Relaxed surfaces of PrNbO4 (C2/c)

Miller indices refer to the conventional cell with roughly a = 7.3 Å, b = 11.4 Å, c = 5.2 Å, beta = 131.4°. A slab's termination, or an adsorbate's site, needn't be the most stable one. Unless it was free, the lattice is the bulk crystal's, which may come from another functional.

A (010) slab (4 Nb, 16 O and 4 Pr atoms), relaxed in r2SCAN:
24
Lattice="5.2375 0 0 -0.2883 5.4784 0 0 0 26.0412" pbc="T T F"
O 4.947 1.05 7.833
O 2.621 4.429 7.833
Pr 1.165 2.739 8.733
Nb 3.928 0 8.915
O 2.736 1.293 9.741
O 4.832 4.185 9.741
O 0.196 1.339 10.566
O 2.135 4.139 10.566
Nb 1.309 0 11.365
Pr 3.784 2.739 11.633
O 2.529 0.821 12.492
O -0.199 4.657 12.492
O -0.054 1.918 13.549
O 2.385 3.56 13.549
Pr 3.928 0 14.408
Nb 1.165 2.739 14.676
O 2.279 1.4 15.475
O 0.051 4.078 15.475
O 4.976 1.446 16.3
O 2.592 4.033 16.3
Nb 3.784 2.739 17.127
Pr 1.309 0 17.308
O 2.765 1.69 18.208
O 4.803 3.789 18.208

A (22-1) slab (8 Nb, 32 O and 8 Pr atoms), relaxed in r2SCAN:
48
Lattice="6.8216 0 0 0.1953 7.7788 0 0 0 28.3233" pbc="T T F"
O 4.147 6.744 7.804
O 2.377 4.327 8.792
O 6.897 6.361 8.879
O 6.606 3.064 9.052
Nb 0.724 4.695 9.458
Nb 4.458 6.75 9.499
Pr 0.633 0.768 9.605
Pr 4.213 2.967 9.573
O 5.103 0.688 9.873
O 2.731 7.169 10.215
O 4.962 5.003 10.269
O 2.177 2.362 10.824
O 0.891 4.981 11.303
O 0.256 0.432 11.878
O 4.804 2.506 11.863
O 4.723 6.914 12.302
Nb 5.359 0.803 12.535
Pr 5.686 4.689 12.636
Pr 2.287 6.606 12.558
Nb 2.316 2.728 12.651
O 3.211 4.364 12.97
O 2.927 1.064 13.327
O 0.61 3.005 13.315
O 0.307 6.212 13.981
O 5.54 1.082 14.343
O 5.238 4.289 15.008
O 2.92 6.231 14.997
O 2.637 2.931 15.353
Pr 0.162 2.606 15.687
Nb 3.532 4.567 15.673
Pr 3.561 0.688 15.765
Nb 0.489 6.492 15.788
O 1.125 0.381 16.021
O 5.592 6.862 16.445
O 1.044 4.789 16.46
O 4.957 2.314 17.021
O 3.671 4.932 17.5
O 3.117 0.125 18.108
O 0.885 2.291 18.054
O 0.744 6.606 18.45
Pr 5.215 6.526 18.718
Nb 1.39 0.544 18.825
Pr 1.635 4.327 18.75
Nb 5.123 2.6 18.866
O 6.063 4.23 19.271
O 5.772 0.933 19.444
O 3.471 2.968 19.531
O 1.701 0.55 20.519

A (110) slab (6 Nb, 24 O and 6 Pr atoms), relaxed in r2SCAN:
36
Lattice="5.2375 0 0 2.4746 6.3569 0 0 0 29.1248" pbc="T T F"
O 0.438 0.858 7.675
Pr 4.146 2.727 8.04
O 4.887 4.927 8.279
O 2.313 4.184 8.573
Nb 3.897 6.352 8.954
O 2.777 1.282 9.272
O 5.342 2.7 9.956
Nb 6.594 4.117 10.157
O 2.832 6.091 10.531
O 5.515 5.42 11.037
O 2.568 3.403 11.367
Pr 3.922 1.314 11.477
Pr 3.795 5.036 12.708
O 5.176 2.963 12.812
O 2.209 0.969 13.2
O 4.837 0.251 13.524
Nb 1.165 2.323 14.032
O 2.395 3.681 14.293
O 5.029 5.036 14.832
Nb 3.784 0.037 15.093
O 5.35 2.11 15.601
O 2.741 1.392 15.925
O 2.248 5.755 16.313
Pr 3.629 3.681 16.417
Pr 1.027 1.046 17.647
O 4.856 5.314 17.758
O 1.909 3.297 18.088
O 4.592 2.626 18.594
Nb 6.067 4.6 18.968
O 7.319 6.018 19.169
O 2.172 1.079 19.853
Nb 3.527 2.365 20.171
O 5.111 4.534 20.552
O 2.537 3.791 20.846
Pr 3.277 5.991 21.085
O 4.512 1.503 21.45

A (11-1) slab (6 Nb, 24 O and 6 Pr atoms), relaxed in r2SCAN:
36
Lattice="5.486 0 0 -2.6054 6.3044 0 0 0 28.9096" pbc="T T F"
O 3.708 1.018 7.679
Pr 2.663 5.548 8.066
O 1.973 3.354 8.173
O -0.864 4.259 8.689
Nb 2.665 1.84 8.949
O 1.196 0.682 9.303
O 1.381 5.719 9.935
Nb -0.042 4.504 10.284
O 3.564 2.215 10.57
O 0.816 3.012 11.006
Pr -0.128 0.807 11.484
O -1.376 5.033 11.498
Pr 2.639 3.356 12.629
O 1.296 5.436 12.629
O 1.739 1.085 13.086
O 4.484 1.955 13.464
Nb -0.077 5.879 13.826
O -1.455 4.67 14.26
O 1.18 3.6 14.649
Nb -0.199 2.391 15.083
O 3.332 0.01 15.446
O 0.591 0.88 15.823
O 3.915 2.834 16.281
Pr 2.572 4.914 16.28
Pr 2.458 1.159 17.426
O 1.101 3.237 17.411
O -1.091 5.257 17.904
O 1.647 6.055 18.34
Nb -0.233 3.766 18.626
O 3.829 2.55 18.975
O 1.135 1.283 19.607
Nb 5.151 0.126 19.961
O 0.588 4.011 20.22
O 3.238 4.915 20.737
Pr 2.548 2.721 20.844
O 4.108 0.947 21.231

A (021) slab (8 Nb, 32 O and 8 Pr atoms), relaxed in r2SCAN:
48
Lattice="6.9313 0 0 -0.1922 7.3805 0 0 0 29.1395" pbc="T T F"
O 2.297 6.549 7.958
O 5.6 5.991 8.963
O 1.11 4.382 9.216
O 5.271 3.003 9.282
Nb 2.482 6.397 9.672
Pr 6.061 0.78 9.83
Nb 6.28 4.53 9.791
Pr 2.821 2.836 9.892
O 3.731 0.597 9.994
O 3.453 4.928 10.559
O 0.874 6.909 10.556
O 0.647 2.415 11.012
O 6.151 4.779 11.691
O 5.818 0.689 12.169
O 3.44 2.451 12.155
O 2.945 6.902 12.737
Nb 0.429 2.834 12.843
Pr 3.997 4.7 12.938
Pr 0.52 6.524 12.96
Nb 4.182 1.006 13.064
O 1.527 4.292 13.17
O 5.686 3.029 13.735
O 1.172 1.412 13.78
O 5.327 6.363 14.22
O 3.976 1.265 14.92
O 3.617 4.599 15.405
O 1.199 6.216 15.36
O 0.844 3.336 15.97
Nb 5.121 6.622 16.075
Pr 1.852 1.104 16.179
Pr 5.306 2.927 16.201
Nb 1.942 4.793 16.297
O 6.357 0.726 16.403
O 5.862 5.176 16.985
O 3.485 6.939 16.97
O 3.152 2.848 17.449
O 1.724 5.213 18.128
O 1.498 0.719 18.583
O 5.85 2.699 18.581
O 5.572 7.031 19.146
Pr 6.482 4.792 19.248
Nb 3.022 3.097 19.349
Pr 3.242 6.848 19.31
Nb 6.82 1.23 19.467
O 1.261 3.245 19.924
O 4.032 4.624 19.857
O 3.703 1.637 20.177
O 0.075 1.079 21.181

A (011) slab (12 Nb, 48 O and 12 Pr atoms), relaxed in r2SCAN:
72
Lattice="7.383 0 0 -3.5111 12.1133 0 0 0 28.1693" pbc="T T F"
O 3.327 6.007 7.783
O 1.025 4.25 7.873
O 4.367 3.472 8.491
Nb 2.723 4.602 8.599
Pr -0.967 4.537 8.917
O 3.542 11.921 8.879
O -0.861 11.826 9.515
Pr 4.465 1.42 9.635
Nb 0.784 0.989 9.804
O -0.57 2.318 9.813
O -1.679 6.565 9.881
O 2.293 2.299 9.979
O 2.345 5.225 10.355
O 0.748 9.283 10.442
O -2.143 9.372 10.483
Pr 3.005 10.25 10.655
Nb -0.682 10.42 10.793
O -0.316 4.751 11.241
O 3.159 7.96 11.239
O -2.91 12.105 11.322
Nb 4.85 7.094 11.408
O 1.229 11.845 11.378
Pr 1.021 6.986 11.496
O 4.85 2.75 11.601
Pr 2.67 3.623 12.159
Nb -0.928 3.434 12.352
O 4.384 5.553 12.394
O -1.077 7.67 12.435
O 0.626 2.442 12.566
O -0.858 10.723 12.677
O 2.975 10.663 13.116
Nb 4.533 0.074 13.274
O 3.138 1.254 13.273
O 1.429 5.467 13.253
Pr 0.934 0.228 13.626
O 1.365 8.345 13.629
O 5.963 1.161 13.864
O -1.129 4.082 14.102
O 4.224 8.095 14.101
Nb 2.791 9.237 14.385
Pr -0.851 8.974 14.505
O 2.825 3.868 14.711
O 0.717 10.985 14.729
Pr 4.586 5.778 14.848
Nb 1.031 5.504 15.085
O -0.427 6.631 15.265
O -2.608 10.594 15.345
O 1.213 1.572 15.64
Pr 6.293 2.385 15.934
O 2.393 6.383 15.929
O 4.048 1.407 16.142
Nb 2.667 2.644 16.15
O 2.389 9.422 16.2
O 0.643 4.133 16.424
O 4.74 4.076 16.545
O 4.89 7.223 16.748
O -0.441 9.19 16.928
O 6.495 0.292 17.037
Pr 0.809 11.263 17.04
Nb -2.955 11.195 17.166
O -1.377 11.856 17.793
O 2.675 3.237 17.946
Nb -0.972 7.596 17.882
Pr 3.097 7.855 18.038
Nb 4.612 4.4 18.421
O 0.874 7.073 18.413
O 3.668 10.107 18.412
O -1.222 5.529 18.457
Pr 1.032 4.798 18.693
O 3.233 5.576 19.124
O 5.385 3.019 19.205
O -1.963 8.134 19.23

A (13-2) slab (12 Nb, 48 O and 12 Pr atoms), relaxed in r2SCAN:
72
Lattice="6.9313 0 0 -2.4721 11.6475 0 0 0 28.681" pbc="T T F"
O -0.581 11.34 7.389
O 5.037 8.827 8.405
O 1.438 6.756 8.689
Nb -1.271 10.654 8.813
Pr 2.766 8.867 9.069
O 3.808 11.074 9.097
O 5.683 4.901 9.513
Pr -0.819 7.18 9.617
O 1.313 3.762 9.79
O 3.657 6.934 10.042
O 0.323 9.475 9.986
Nb 2.261 5.613 10.054
O 1.653 0.182 10.348
O 5.376 2.328 10.557
Nb -0.452 3.825 10.708
Pr 2.904 2.201 11.068
O 0.857 6.085 11.131
O 3.31 4.528 11.295
O 3.272 9.476 11.315
Pr 6.348 0.301 11.402
O 3.927 0.045 11.765
Nb 0.271 10.286 11.783
O -1.245 7.89 11.896
O 0.729 2.391 12.168
O -0.849 4.522 12.473
Nb 4.026 8.402 12.634
O -1.328 10.706 12.675
O 2.897 6.986 12.931
O 0.99 9.101 13.043
Pr 0.434 6.697 13.333
O 3.5 2.471 13.415
Pr 3.896 4.863 13.601
O 5.972 1.053 13.789
Nb 0.312 3.104 13.943
O 1.431 4.577 13.992
O 3.879 9.348 14.266
O 5.231 6.853 14.415
Nb 4.34 1.451 14.738
O 0.748 11.625 14.689
O 5.611 3.501 14.892
Pr -1.717 11.339 15.08
O 1.151 2.084 15.266
Pr 1.746 9.504 15.348
O 1.189 7.101 15.638
O -0.718 9.216 15.75
O 3.508 5.496 16.006
Nb 5.085 7.8 16.047
O 5.501 0.032 16.208
O 3.922 2.163 16.513
O 3.425 8.312 16.785
O 0.725 4.51 16.916
Nb 1.909 5.916 16.898
Pr 5.235 4.253 17.279
O 1.342 0.027 17.386
O -1.092 6.726 17.366
O 1.322 10.117 17.55
Pr 1.748 2.353 17.614
Nb 5.103 0.729 17.973
O 6.206 2.226 18.124
O 2.999 4.372 18.333
O -1.477 9.267 18.639
Nb -0.081 10.589 18.627
O 1.856 6.727 18.695
O 3.339 0.792 18.891
Pr 2.998 9.021 19.064
O 3.427 11.301 19.168
O 5.302 5.128 19.584
Pr -0.587 7.335 19.612
Nb 3.451 5.547 19.868
O 0.741 9.445 19.992
O 4.074 7.375 20.276
O 2.76 4.862 21.292

A (21-1) slab (12 Nb, 48 O and 12 Pr atoms), relaxed in r2SCAN:
72
Lattice="7.7812 0 0 3.7194 12.0509 0 0 0 28.5532" pbc="T T F"
O 6.621 9.423 7.989
O 4.194 10.56 9.387
O 2.215 3.824 9.548
Pr 10.442 8.729 9.589
Nb 6.422 8.845 9.612
O 8.113 7.986 9.843
O 4.775 7.779 9.859
O 2.288 0.96 10.068
O 6.905 0.981 10.182
Nb 4.439 12.046 10.441
Pr 4.535 0.108 10.497
O 6.69 10.36 10.739
O 7.724 5.343 10.853
O 4.443 2.36 10.977
Nb 2.6 3.08 11.057
Pr 6.687 3.223 11.198
O 9.875 10.372 11.211
O 2.301 7.413 11.406
Nb 8.237 6.811 11.759
O 0.937 2.468 11.912
Pr 4.445 6.621 12.038
O 6.602 7.759 12.072
O 3.077 4.576 12.153
O 4.575 11.552 12.246
O 7.951 11.941 12.8
O 5.965 4.852 12.873
O 4.034 8.865 13.042
Nb 10.249 9.907 13.007
Pr 6.311 10.011 13.114
O 6.141 2.146 13.334
O 8.634 6.203 13.522
O 8.627 9.113 13.467
O 2.869 2.151 13.805
Nb 4.539 1.342 13.956
Pr 0.636 1.155 14.066
O 10.451 11.352 14.15
O 4.085 6.34 14.403
Pr 2.399 4.487 14.487
Nb 6.277 4.3 14.597
O 7.947 3.491 14.749
O 5.901 11.49 15.032
O 5.909 8.58 15.086
O 4.675 3.496 15.219
Pr 8.225 7.681 15.439
Nb 4.286 7.786 15.546
O 10.502 8.828 15.512
O 4.851 0.79 15.68
O 6.584 5.752 15.754
O 2.179 6.141 16.307
O 7.739 1.065 16.4
O 7.933 9.934 16.482
Pr 10.091 11.071 16.515
O 2.098 3.173 16.641
Nb 6.298 10.882 16.795
O 4.453 10.28 17.148
O 4.661 7.321 17.342
Pr 4.129 2.419 17.356
Nb 8.216 2.562 17.496
O 6.373 3.281 17.576
O 3.092 0.299 17.7
O 7.846 7.333 17.814
Pr 6.281 5.534 18.056
Nb 2.315 5.647 18.112
O 3.911 4.661 18.372
O 8.528 4.682 18.485
O 6.423 9.707 18.71
O 9.761 9.914 18.694
Nb 8.114 8.848 18.941
O 0.82 1.818 19.005
Pr 4.093 8.964 18.964
O 2.56 7.133 19.167
O 7.914 8.27 20.564
